Relaxed point defects in CdGaSbTe (Pmn21)

Each is one defect in a periodic cell, named by the atoms that it adds and removes. Nearby atoms may have rearranged, and its site needn't be the most stable one. Unless it was free, the lattice is the bulk crystal's, which may come from another functional.

One interstitial Sb atom (Cd12Ga12Sb13Te12, charge -3), relaxed in r2SCAN+rVV10:
49
Lattice="0 8.9776 -6.3418 0 8.9776 6.3418 13.1947 0 0" pbc="T T T"
Cd 8.186 9.032 -5.469
Te 2.174 10.206 -4.546
Te 5.897 10.324 -3.972
Cd 10.012 7.874 -3.799
Te 11.703 10.122 -3.682
Cd 6.936 7.722 -3.202
Ga 2.368 12.434 -3.032
Ga 11.157 12.582 -2.857
Cd 2.163 7.899 -2.816
Sb 8.674 3.847 -1.814
Sb 8.763 12.358 -1.75
Sb 4.689 12.556 -1.759
Sb 4.301 3.487 -1.65
Sb 13.127 3.526 -1.608
Sb 0.202 12.565 -1.476
Te 12.988 7.735 -1.311
Te 4.54 7.789 -1.289
Te 8.913 8.016 -1.163
Ga 8.684 14.39 -0.123
Cd 4.388 1.283 0.015
Ga 4.353 5.512 0.045
Ga 8.768 5.74 0.043
Cd 13.159 10.224 0.044
Cd 4.381 10.408 -0.041
Ga 0.029 5.55 0.109
Ga 4.218 14.384 0.057
Ga 0.083 14.606 0.143
Cd 12.976 1.38 0.157
Cd 8.743 10.435 0.234
Sb 9.653 2.335 0.317
Sb 10.937 14.515 1.37
Sb 6.587 5.427 1.477
Sb 6.498 14.516 1.464
Sb 2.208 5.497 1.605
Sb 10.993 5.451 1.556
Sb 2.185 14.706 1.728
Te 2.2 10.231 1.81
Te 6.496 10.142 1.9
Te 10.997 10.288 1.918
Ga 7.807 3.138 2.099
Ga 6.438 12.507 3.138
Cd 6.47 7.559 3.2
Cd 11.075 7.698 3.152
Cd 2.177 7.755 3.223
Ga 2.095 12.524 3.202
Ga 10.961 12.653 3.198
Te 8.743 7.644 4.78
Te 4.34 7.767 5.032
Te 13.185 7.9 5.044

One interstitial Sb atom (Cd12Ga12Sb13Te12, charge +2, atomic moments summing to 0.5 μB), relaxed in r2SCAN+rVV10:
49
Lattice="0 8.9776 -6.3418 0 8.9776 6.3418 13.1947 0 0" pbc="T T T"
Te 2.233 10.199 -4.495
Te 6.563 10.197 -4.468
Te 11.007 10.249 -4.5
Cd 2.228 7.7 -3.176
Cd 10.984 7.701 -3.195
Ga 2.234 12.512 -3.207
Ga 6.533 12.526 -3.211
Cd 6.56 7.685 -3.143
Ga 11.015 12.556 -3.124
Sb 8.726 3.348 -1.795
Sb 8.752 12.563 -1.775
Sb 0.022 3.428 -1.719
Sb 4.391 3.38 -1.656
Sb 0.048 12.497 -1.718
Sb 4.391 12.458 -1.692
Te 0.008 7.79 -1.469
Te 4.384 7.785 -1.393
Te 8.798 7.777 -1.435
Ga 8.768 5.382 -0.171
Ga 0.131 5.524 -0.136
Ga 4.421 5.485 -0.087
Cd 0.182 10.247 -0.129
Cd 8.797 10.382 -0.127
Cd 4.417 10.258 -0.021
Ga 4.396 14.458 -0.018
Cd 4.409 1.244 0.076
Cd 0.043 1.39 0.136
Ga 0.08 14.399 0.083
Ga 8.736 14.371 0.117
Cd 8.766 1.446 0.186
Sb 11.055 5.408 1.265
Sb 2.252 5.522 1.429
Sb 6.608 5.518 1.408
Sb 2.263 14.467 1.533
Sb 6.532 14.458 1.54
Sb 11.008 14.47 1.469
Te 11.112 10.247 1.615
Te 6.632 10.155 1.714
Te 2.24 10.177 1.767
Sb 9.657 7.789 1.934
Cd 2.23 7.701 3.086
Cd 6.474 7.691 3.142
Ga 6.5 12.394 3.127
Ga 2.239 12.437 3.17
Ga 10.985 12.492 3.205
Cd 10.951 7.79 4.435
Te 4.341 7.777 4.974
Te 0.302 7.804 5.179
Te 8.361 7.821 5.355

One interstitial Sb atom (Cd12Ga12Sb13Te12, charge -2, atomic moments summing to 0.5 μB), relaxed in r2SCAN+rVV10:
49
Lattice="0 8.9776 -6.3418 0 8.9776 6.3418 13.1947 0 0" pbc="T T T"
Cd 8.302 8.946 -5.363
Te 2.242 10.246 -4.532
Te 6.039 10.202 -4.046
Cd 10.354 7.87 -3.673
Te 11.781 10.245 -3.691
Ga 2.357 12.475 -3.001
Cd 6.549 7.578 -2.932
Cd 2.105 7.896 -2.892
Ga 11.134 12.679 -2.816
Sb 8.68 3.704 -1.794
Sb 4.711 12.567 -1.781
Sb 4.306 3.48 -1.68
Sb 8.744 12.374 -1.722
Sb 13.119 3.527 -1.629
Sb 0.19 12.597 -1.46
Te 12.95 7.721 -1.346
Te 8.819 7.98 -1.31
Te 4.345 7.808 -1.165
Ga 8.773 5.699 -0.058
Ga 8.704 14.434 -0.128
Cd 4.422 1.289 -0.004
Cd 13.14 10.224 -0.006
Cd 4.353 10.493 -0.007
Ga 4.277 14.414 0.027
Cd 13.101 1.387 0.135
Ga 4.33 5.447 0.071
Ga 0.01 5.539 0.095
Cd 8.732 10.371 0.187
Ga 0.109 14.631 0.157
Sb 9.727 2.308 0.425
Sb 6.61 5.448 1.433
Sb 10.943 14.496 1.368
Sb 10.963 5.479 1.53
Sb 6.541 14.566 1.469
Sb 2.177 5.501 1.609
Sb 2.235 14.694 1.699
Te 2.157 10.245 1.794
Te 6.489 10.156 1.873
Te 10.987 10.264 1.865
Ga 7.817 3.173 2.128
Ga 6.459 12.521 3.121
Cd 6.443 7.568 3.181
Cd 11.038 7.712 3.157
Cd 2.143 7.774 3.21
Ga 2.086 12.529 3.191
Ga 10.941 12.607 3.185
Te 8.711 7.687 4.787
Te 4.322 7.785 5.004
Te 13.159 7.902 5.042

One interstitial Sb atom (Cd12Ga12Sb13Te12, charge -4, atomic moments summing to 0.5 μB), loosely relaxed in r2SCAN+rVV10:
49
Lattice="0 8.9776 -6.3418 0 8.9776 6.3418 13.1947 0 0" pbc="T T T"
Cd 8.2 9.045 -5.534
Te 2.082 10.256 -4.594
Te 5.941 10.336 -4.051
Cd 9.952 7.913 -3.773
Te 11.678 10.119 -3.579
Cd 6.93 7.748 -3.249
Ga 2.35 12.444 -3.031
Cd 2.099 7.952 -2.864
Ga 11.065 12.564 -2.784
Sb 8.743 3.83 -1.822
Sb 4.702 12.553 -1.791
Sb 8.67 12.301 -1.667
Sb 4.306 3.514 -1.649
Sb 13.19 3.55 -1.604
Sb 0.174 12.569 -1.475
Te 4.484 7.832 -1.361
Te 12.965 7.742 -1.279
Te 8.847 8.012 -1.127
Cd 4.422 10.414 -0.057
Ga 8.714 14.338 -0.06
Cd 4.32 1.318 0.023
Ga 4.325 5.576 0.008
Ga 8.709 5.719 0.047
Ga 4.239 14.38 0.036
Cd 12.757 1.372 0.111
Ga 0.014 5.553 0.137
Cd 13.174 10.234 0.063
Ga 0.105 14.611 0.137
Sb 9.821 2.225 0.192
Cd 8.863 10.425 0.344
Sb 10.977 14.586 1.39
Sb 6.52 5.372 1.468
Sb 6.503 14.492 1.486
Sb 10.949 5.393 1.56
Sb 2.199 5.515 1.609
Sb 2.206 14.727 1.711
Te 2.242 10.25 1.803
Te 6.516 10.134 1.905
Ga 7.964 3.133 2.045
Te 11.092 10.264 2.03
Cd 6.441 7.539 3.138
Cd 11.058 7.621 3.19
Cd 2.207 7.772 3.228
Ga 6.474 12.483 3.171
Ga 2.13 12.557 3.185
Ga 11.035 12.705 3.188
Te 8.695 7.569 4.774
Te 4.369 7.79 5.044
Te 0.009 7.891 5.034

Te in place of one Ga atom (Cd12Ga11Sb12Te13, charge +1), relaxed in r2SCAN+rVV10:
48
Lattice="0 8.9776 -6.3418 0 8.9776 6.3418 13.1947 0 0" pbc="T T T"
Te 2.305 10.183 -4.568
Te 10.88 10.194 -4.572
Te 6.592 10.139 -4.494
Cd 2.267 7.716 -3.159
Cd 10.919 7.723 -3.17
Ga 6.6 12.438 -3.15
Cd 6.594 7.67 -3.079
Ga 2.227 12.349 -3.06
Ga 10.976 12.363 -3.066
Sb 13.193 3.184 -1.709
Sb 8.759 3.449 -1.693
Sb 4.431 3.451 -1.69
Te 13.187 8.314 -1.704
Sb 4.431 12.393 -1.623
Sb 8.772 12.395 -1.626
Sb 0.003 12.485 -1.648
Te 4.391 7.773 -1.32
Te 8.8 7.771 -1.325
Cd 4.477 1.276 -0.001
Cd 8.707 1.274 -0.003
Te 0.008 5.543 -0.023
Ga 4.448 5.466 -0.019
Ga 8.749 5.464 -0.024
Ga 4.391 14.441 0.023
Ga 8.803 14.438 0.025
Ga 0.002 14.493 0.024
Cd 4.429 10.231 0.102
Cd 8.771 10.229 0.096
Cd 13.191 10.402 0.14
Cd 13.191 1.174 0.225
Sb 6.599 5.506 1.535
Sb 2.196 14.505 1.509
Sb 6.596 14.531 1.485
Sb 11 14.508 1.506
Sb 2.371 5.437 1.671
Sb 10.831 5.449 1.659
Te 2.205 10.19 1.845
Te 6.601 10.151 1.875
Te 10.986 10.195 1.85
Ga 6.594 12.502 3.13
Cd 2.181 7.734 3.244
Cd 11.014 7.736 3.246
Ga 2.23 12.495 3.196
Ga 10.962 12.502 3.198
Cd 6.597 7.667 3.265
Te 0.001 7.79 5.009
Te 4.385 7.754 4.994
Te 8.809 7.751 4.996

Cd in place of one Te atom (Cd13Ga12Sb12Te11, charge +4), relaxed in r2SCAN+rVV10:
48
Lattice="0 8.9776 -6.3418 0 8.9776 6.3418 13.1947 0 0" pbc="T T T"
Te 2.303 10.139 -4.505
Te 6.575 10.13 -4.513
Te 10.968 10.205 -4.409
Ga 6.572 12.449 -3.232
Ga 2.338 12.461 -3.186
Cd 2.258 7.69 -3.082
Cd 6.59 7.684 -3.099
Ga 10.984 12.71 -3.027
Cd 11.027 7.515 -2.934
Sb 0.087 12.43 -1.78
Sb 0.12 3.53 -1.681
Sb 4.473 3.462 -1.692
Sb 8.695 3.467 -1.678
Sb 4.462 12.381 -1.662
Sb 8.744 12.354 -1.732
Te 0.068 7.823 -1.352
Te 4.429 7.785 -1.338
Te 8.783 7.757 -1.349
Ga 4.441 14.421 -0.054
Cd 4.443 1.34 0.025
Ga 4.455 5.49 -0.034
Ga 8.759 5.476 0
Ga 0.091 5.559 -0.004
Cd 8.84 10.232 0.033
Cd 0.051 10.293 0.009
Ga 8.711 14.327 -0.037
Cd 8.726 1.386 0.105
Cd 4.43 10.234 0.069
Ga 0.097 13.998 0.249
Cd 0.059 1.778 0.393
Cd 11 16.847 0.407
Sb 11.031 5.468 1.379
Sb 2.266 5.477 1.465
Sb 6.607 5.523 1.504
Sb 10.962 14.277 1.498
Sb 2.301 14.539 1.508
Sb 6.585 14.536 1.489
Te 2.199 10.224 1.802
Te 6.653 10.164 1.79
Te 11.062 10.277 1.791
Cd 10.586 7.747 2.789
Cd 2.607 7.731 2.941
Cd 6.411 7.721 3.141
Ga 6.582 12.465 3.079
Ga 2.309 12.485 3.171
Ga 11.003 12.336 3.469
Te 8.821 7.772 4.977
Te 4.376 7.806 5.056

Cd in place of one Te atom (Cd13Ga12Sb12Te11, charge -2), relaxed in r2SCAN+rVV10:
48
Lattice="0 8.9776 -6.3418 0 8.9776 6.3418 13.1947 0 0" pbc="T T T"
Te 11.235 10.165 -4.684
Te 2.249 10.209 -4.529
Te 6.698 10.18 -4.495
Cd 2.207 7.674 -3.167
Cd 11.038 7.691 -3.235
Ga 11.056 12.391 -3.172
Ga 2.187 12.523 -3.205
Cd 6.609 7.69 -3.078
Ga 6.584 12.479 -3.106
Sb 8.826 3.457 -1.683
Sb 0.047 12.255 -1.66
Sb 8.829 12.428 -1.683
Sb 4.325 3.467 -1.605
Sb 0.039 3.558 -1.649
Sb 4.361 12.43 -1.636
Te 0.004 7.79 -1.365
Te 8.866 7.764 -1.356
Te 4.379 7.775 -1.329
Ga 0.253 14.576 -0.453
Cd 0.449 1.107 -0.431
Cd 8.92 1.256 0.047
Ga 8.811 5.452 0.039
Ga 8.871 14.463 0.035
Cd 4.486 1.243 0.084
Ga 0.1 5.538 0.087
Ga 4.242 5.494 0.128
Cd 4.225 10.262 0.119
Cd 8.805 10.266 0.059
Ga 4.445 14.467 0.067
Cd 0.114 10.185 0.172
Sb 11.225 14.506 1.327
Sb 6.56 5.487 1.477
Sb 11.022 5.503 1.524
Sb 2.182 14.453 1.459
Sb 6.654 14.483 1.543
Sb 2.136 5.821 1.778
Te 6.549 10.22 1.795
Te 10.996 10.199 1.846
Te 2.184 9.978 2.053
Cd 6.384 7.704 3.098
Ga 2.192 12.428 3.127
Cd 10.691 7.692 3.182
Ga 11.04 12.563 3.17
Ga 6.555 12.491 3.267
Cd 1.515 7.742 4.607
Te 4.342 7.758 5.005
Te 8.471 7.774 4.98
Cd 11.984 7.885 5.546

Cd in place of one Te atom (Cd13Ga12Sb12Te11, charge -4), relaxed in r2SCAN+rVV10:
48
Lattice="0 8.9776 -6.3418 0 8.9776 6.3418 13.1947 0 0" pbc="T T T"
Te 11.187 10.245 -4.571
Te 6.635 10.169 -4.48
Te 2.276 10.226 -4.442
Cd 11.055 7.706 -3.228
Ga 2.166 12.579 -3.176
Cd 2.182 7.676 -3.108
Cd 6.595 7.677 -3.065
Ga 6.582 12.532 -3.138
Ga 11.01 12.47 -3.12
Sb 4.367 3.407 -1.664
Sb 8.736 3.351 -1.652
Sb 0.031 3.421 -1.646
Sb 0.019 12.436 -1.621
Sb 4.366 12.486 -1.644
Sb 8.787 12.488 -1.642
Te 8.855 7.743 -1.366
Te 4.388 7.75 -1.314
Te 13.179 7.783 -1.312
Cd 11.834 16.936 -0.585
Ga 0.236 14.801 -0.378
Cd 0.481 0.994 -0.306
Cd 4.435 1.178 0.041
Ga 8.767 5.397 0.011
Cd 8.736 10.269 0.026
Cd 8.89 1.163 0.105
Ga 0.064 5.419 0.052
Ga 4.261 5.41 0.089
Cd 0.051 10.287 0.108
Cd 4.276 10.292 0.07
Ga 4.375 14.531 0.066
Ga 8.911 14.517 0.091
Sb 10.971 5.484 1.461
Sb 6.548 5.573 1.494
Sb 11.218 14.432 1.469
Sb 2.154 14.467 1.52
Sb 6.629 14.519 1.506
Sb 2.16 5.79 1.682
Te 6.537 10.108 1.813
Te 10.935 10.209 1.772
Te 2.19 10.02 1.931
Cd 11.765 7.694 2.979
Ga 2.184 12.406 3.129
Ga 6.562 12.437 3.159
Ga 10.967 12.484 3.232
Cd 6.471 7.632 3.431
Cd 1.125 7.811 4.191
Te 4.096 7.749 4.909
Te 8.893 7.747 4.879

Cd in place of one Te atom (Cd13Ga12Sb12Te11, charge -1, atomic moments summing to 0.4 μB), relaxed in r2SCAN+rVV10:
48
Lattice="0 8.9776 -6.3418 0 8.9776 6.3418 13.1947 0 0" pbc="T T T"
Te 2.168 10.113 -4.591
Te 6.655 10.206 -4.518
Te 11.021 10.247 -4.525
Cd 11.027 7.708 -3.196
Ga 2.177 12.382 -3.215
Cd 2.177 7.644 -3.135
Cd 6.593 7.73 -3.074
Ga 6.559 12.481 -3.104
Ga 11.002 12.489 -3.098
Sb 8.859 3.536 -1.726
Sb 0.02 3.565 -1.677
Sb 0.036 12.215 -1.659
Sb 4.368 3.47 -1.608
Sb 4.341 12.404 -1.625
Sb 8.782 12.492 -1.644
Te 4.362 7.807 -1.324
Te 8.844 7.791 -1.347
Te 13.184 7.815 -1.342
Ga 0.373 14.449 -0.356
Cd 13.176 1.32 -0.096
Cd 8.864 1.352 0.011
Ga 13.176 5.543 0.04
Cd 8.764 10.296 0.041
Ga 8.865 14.531 0.037
Cd 4.431 1.265 0.084
Ga 4.326 5.521 0.084
Ga 8.797 5.488 0.05
Ga 4.471 14.453 0.067
Cd 0.102 10.189 0.23
Cd 4.205 10.26 0.178
Sb 11.245 14.62 1.271
Sb 6.563 5.52 1.516
Sb 2.251 14.405 1.524
Sb 6.663 14.523 1.55
Sb 2.121 5.585 1.619
Sb 10.99 5.565 1.56
Te 6.544 10.225 1.816
Te 10.954 10.267 1.82
Te 2.155 9.915 2.119
Ga 11.073 12.628 3.1
Cd 6.437 7.731 3.169
Cd 10.813 7.79 3.232
Ga 2.214 12.364 3.175
Ga 6.581 12.509 3.246
Cd 1.751 7.064 4.05
Te 4.317 7.754 5.03
Te 8.591 7.839 4.992
Cd 12.537 7.853 5.35

Cd in place of one Te atom (Cd13Ga12Sb12Te11, charge -3, atomic moments summing to 0.5 μB), relaxed in r2SCAN+rVV10:
48
Lattice="0 8.9776 -6.3418 0 8.9776 6.3418 13.1947 0 0" pbc="T T T"
Te 11.219 10.201 -4.63
Te 2.266 10.218 -4.499
Te 6.654 10.165 -4.489
Cd 11.053 7.686 -3.241
Ga 2.177 12.544 -3.187
Cd 2.186 7.674 -3.148
Cd 6.601 7.676 -3.066
Ga 11.027 12.424 -3.144
Ga 6.585 12.499 -3.124
Sb 0.032 3.498 -1.651
Sb 8.807 12.453 -1.656
Sb 4.343 3.449 -1.635
Sb 8.765 3.397 -1.641
Sb 0.029 12.342 -1.646
Sb 4.367 12.455 -1.64
Te 8.866 7.753 -1.363
Te 4.376 7.764 -1.326
Te 13.188 7.789 -1.338
Cd 11.926 16.907 -0.577
Ga 0.254 14.693 -0.451
Cd 0.487 1.063 -0.391
Cd 4.462 1.202 0.038
Ga 8.784 5.434 0.035
Cd 8.897 1.194 0.091
Ga 0.093 5.482 0.065
Ga 4.259 5.463 0.115
Cd 0.072 10.243 0.14
Cd 4.263 10.274 0.097
Cd 8.771 10.259 0.051
Ga 4.411 14.506 0.057
Ga 8.899 14.494 0.059
Sb 11.229 14.451 1.397
Sb 6.556 5.543 1.503
Sb 11.012 5.481 1.485
Sb 2.165 14.462 1.473
Sb 6.645 14.507 1.513
Sb 2.144 5.805 1.738
Te 6.547 10.16 1.82
Te 10.972 10.208 1.819
Te 2.181 10.005 1.985
Ga 2.183 12.426 3.126
Cd 11.246 7.681 3.153
Ga 6.558 12.474 3.212
Ga 10.981 12.529 3.221
Cd 6.435 7.671 3.307
Cd 1.245 7.791 4.262
Te 4.18 7.748 4.938
Te 8.738 7.758 4.901

Cd in place of one Sb atom (Cd13Ga12Sb11Te12, charge +3), loosely relaxed in r2SCAN+rVV10:
48
Lattice="0 8.9776 -6.3418 0 8.9776 6.3418 13.1947 0 0" pbc="T T T"
Te 2.162 10.183 -4.489
Te 6.603 10.161 -4.48
Te 11.027 10.179 -4.478
Ga 2.582 12.495 -3.386
Ga 10.611 12.496 -3.384
Ga 6.6 12.471 -3.192
Cd 2.26 7.677 -3.13
Cd 6.591 7.688 -3.091
Cd 10.928 7.67 -3.118
Cd 13.177 13.443 -2.385
Sb 4.395 3.437 -1.652
Sb 8.797 3.432 -1.655
Sb 13.193 3.441 -1.723
Sb 4.476 12.434 -1.621
Sb 8.722 12.443 -1.617
Te 0 7.725 -1.44
Te 4.393 7.762 -1.338
Te 8.79 7.76 -1.336
Ga 13.192 5.44 -0.049
Ga 4.445 5.464 0.004
Ga 8.733 5.462 -0.001
Cd 4.468 10.215 0.017
Cd 8.729 10.219 0.013
Ga 4.462 14.5 -0.011
Ga 8.733 14.504 -0.002
Cd 4.425 1.292 0.093
Cd 8.783 1.289 0.092
Cd 13.187 1.37 0.07
Ga 0 14.679 0.192
Cd 0.001 9.668 0.521
Sb 2.174 5.641 1.475
Sb 6.594 5.55 1.538
Sb 11.01 5.631 1.467
Sb 2.271 14.487 1.467
Sb 6.595 14.509 1.537
Sb 10.926 14.486 1.472
Te 2.321 10.217 1.84
Te 6.598 10.194 1.836
Te 10.873 10.209 1.838
Cd 6.607 7.737 3.22
Ga 2.217 12.515 3.201
Ga 6.594 12.481 3.203
Ga 10.976 12.508 3.2
Cd 2.275 7.761 3.292
Cd 10.935 7.751 3.287
Te 4.448 7.811 5.022
Te 8.765 7.809 5.023
Te 0.007 7.852 4.99

Cd in place of one Ga atom (Cd13Ga11Sb12Te12, charge -1), relaxed in r2SCAN+rVV10:
48
Lattice="0 8.9776 -6.3418 0 8.9776 6.3418 13.1947 0 0" pbc="T T T"
Te 2.209 10.208 -4.521
Te 6.595 10.184 -4.486
Te 10.983 10.214 -4.522
Cd 2.196 7.718 -3.141
Cd 6.597 7.684 -3.106
Cd 11.003 7.725 -3.142
Ga 2.232 12.504 -3.127
Ga 6.597 12.497 -3.137
Ga 10.96 12.509 -3.128
Sb -0.001 3.363 -1.742
Sb 4.377 3.459 -1.673
Sb 8.815 3.464 -1.671
Sb 13.193 12.448 -1.676
Sb 4.416 12.408 -1.63
Sb 8.778 12.409 -1.63
Te 4.397 7.749 -1.353
Te 8.8 7.751 -1.356
Te 0.002 7.918 -1.441
Cd 0 5.487 -0.008
Cd 13.193 10.294 0.049
Ga 4.396 14.443 0.038
Ga 8.8 14.445 0.04
Ga 0 14.454 0.009
Cd 0.001 1.281 0.05
Cd 4.409 1.313 0.071
Cd 8.782 1.316 0.071
Ga 4.394 5.463 0.054
Ga 8.802 5.468 0.055
Cd 4.431 10.213 0.056
Cd 8.758 10.213 0.056
Sb 6.597 5.522 1.497
Sb 2.195 14.491 1.512
Sb 6.598 14.488 1.52
Sb 11.002 14.495 1.513
Sb 2.266 5.539 1.564
Sb 10.931 5.546 1.564
Te 2.22 10.128 1.792
Te 10.968 10.131 1.791
Te 6.594 10.159 1.869
Cd 6.597 7.665 3.248
Ga 2.182 12.422 3.153
Ga 11.011 12.425 3.153
Ga 6.597 12.479 3.22
Cd 2.244 7.685 3.277
Cd 10.951 7.691 3.279
Te 0.002 7.774 5.005
Te 4.428 7.788 5.052
Te 8.767 7.791 5.053

Ga in place of one Te atom (Cd12Ga13Sb12Te11, charge +3), relaxed in r2SCAN+rVV10:
48
Lattice="0 8.9776 -6.3418 0 8.9776 6.3418 13.1947 0 0" pbc="T T T"
Te 2.23 10.142 -4.514
Te 10.922 10.141 -4.488
Te 6.556 10.151 -4.509
Ga 2.277 12.464 -3.166
Ga 6.586 12.464 -3.2
Cd 11.011 7.643 -3.063
Cd 2.226 7.697 -3.067
Cd 6.606 7.69 -3.094
Ga 10.961 12.519 -3.093
Sb 0.043 3.514 -1.714
Sb 4.453 3.468 -1.686
Sb 8.721 3.477 -1.675
Sb 0.034 12.398 -1.746
Sb 4.435 12.385 -1.672
Sb 8.751 12.355 -1.685
Te 0.017 7.799 -1.352
Te 4.422 7.783 -1.339
Te 8.81 7.766 -1.35
Ga 11.699 16.848 -0.184
Cd 4.398 1.337 0.042
Ga 0.049 5.524 -0.011
Ga 4.455 5.49 -0.009
Ga 8.786 5.487 0.005
Cd 0.038 10.252 0.036
Ga 4.423 14.422 -0.045
Ga 8.735 14.361 -0.016
Cd 8.706 1.366 0.075
Cd 4.435 10.238 0.072
Cd 8.823 10.217 0.071
Ga 0.035 14.041 0.245
Cd 0 1.676 0.293
Sb 11.03 5.441 1.442
Sb 2.235 5.474 1.464
Sb 6.624 5.54 1.519
Sb 10.934 14.446 1.504
Sb 6.576 14.533 1.489
Sb 2.265 14.552 1.499
Te 2.203 10.231 1.819
Te 6.635 10.157 1.83
Te 11.05 10.245 1.826
Cd 2.624 7.727 2.944
Cd 10.643 7.717 2.885
Ga 6.588 12.478 3.108
Cd 6.568 7.707 3.237
Ga 2.267 12.508 3.193
Ga 10.967 12.451 3.314
Te 4.404 7.801 5.052
Te 8.882 7.778 5.072

Ga in place of one Te atom (Cd12Ga13Sb12Te11, charge -1), relaxed in r2SCAN+rVV10:
48
Lattice="0 8.9776 -6.3418 0 8.9776 6.3418 13.1947 0 0" pbc="T T T"
Te 1.99 10.155 -4.705
Te 11.063 10.177 -4.638
Te 6.545 10.189 -4.49
Cd 2.185 7.727 -3.211
Cd 11.015 7.713 -3.185
Ga 2.133 12.418 -3.226
Ga 11.036 12.455 -3.207
Cd 6.595 7.68 -3.105
Ga 6.591 12.484 -3.121
Sb 13.173 3.546 -1.656
Sb 13.181 12.233 -1.663
Sb 4.348 12.41 -1.705
Sb 8.826 12.421 -1.686
Sb 4.345 3.47 -1.648
Sb 8.855 3.49 -1.607
Te 0.008 7.768 -1.37
Te 4.358 7.788 -1.362
Te 8.832 7.787 -1.357
Cd 13.018 1.044 -0.495
Ga 13.124 14.418 -0.233
Ga 4.348 5.494 0.046
Ga 4.364 14.428 0.02
Ga 8.772 14.431 0.038
Cd 4.325 1.283 0.085
Cd 8.755 1.291 0.102
Ga 8.889 5.526 0.099
Ga 13.193 5.537 0.098
Cd 4.368 10.274 0.067
Cd 8.87 10.268 0.072
Cd 13.175 10.155 0.172
Sb 2.097 14.516 1.404
Sb 11.027 14.499 1.433
Sb 6.603 5.497 1.475
Sb 6.567 14.458 1.531
Sb 2.19 5.629 1.613
Sb 11.062 5.708 1.695
Te 6.616 10.242 1.811
Te 10.983 10.122 1.946
Te 2.222 10.166 1.893
Cd 6.65 7.725 3.072
Ga 2.169 12.535 3.16
Ga 10.999 12.518 3.155
Ga 6.609 12.505 3.291
Cd 2.328 7.758 3.53
Cd 11.126 7.806 3.81
Ga 0.262 7.565 5.003
Te 4.641 7.777 5.058
Te 8.659 7.78 5.058

Ga in place of one Te atom (Cd12Ga13Sb12Te11, charge +2, atomic moments summing to 0.5 μB), loosely relaxed in r2SCAN+rVV10:
48
Lattice="0 8.9776 -6.3418 0 8.9776 6.3418 13.1947 0 0" pbc="T T T"
Te 2.128 10.137 -4.565
Te 6.536 10.169 -4.512
Te 10.897 10.189 -4.423
Ga 2.206 12.423 -3.156
Ga 6.574 12.471 -3.17
Cd 2.215 7.708 -3.086
Cd 6.585 7.698 -3.093
Cd 10.972 7.672 -3.076
Ga 10.963 12.491 -3.08
Sb 0.037 3.459 -1.659
Sb 4.418 3.483 -1.677
Sb 8.747 3.472 -1.67
Sb -0.001 12.37 -1.695
Sb 4.395 12.394 -1.669
Sb 8.748 12.417 -1.658
Te 13.192 7.769 -1.351
Te 4.395 7.791 -1.325
Te 8.783 7.774 -1.327
Ga 12.229 16.723 -0.499
Ga 0.033 5.499 0.004
Ga 4.432 5.499 0.024
Ga 8.773 5.482 0.015
Ga 13.163 14.322 0.009
Ga 4.365 14.423 -0.001
Cd 4.348 1.335 0.057
Cd 8.736 1.373 0.109
Cd 13.056 1.363 0.115
Cd 0.024 10.219 0.051
Cd 4.426 10.249 0.088
Cd 8.775 10.251 0.061
Ga 8.765 14.395 0.053
Sb 11.016 5.42 1.455
Sb 2.211 5.465 1.5
Sb 6.619 5.552 1.544
Sb 6.555 14.528 1.497
Sb 10.969 14.466 1.536
Sb 2.161 14.563 1.477
Te 2.19 10.224 1.841
Te 11.02 10.267 1.814
Te 6.621 10.153 1.866
Cd 10.674 7.727 2.83
Cd 2.674 7.721 2.967
Ga 6.585 12.488 3.147
Ga 2.22 12.531 3.187
Cd 6.736 7.7 3.31
Ga 11.001 12.481 3.306
Te 4.484 7.794 5.055
Te 9.072 7.795 5.132
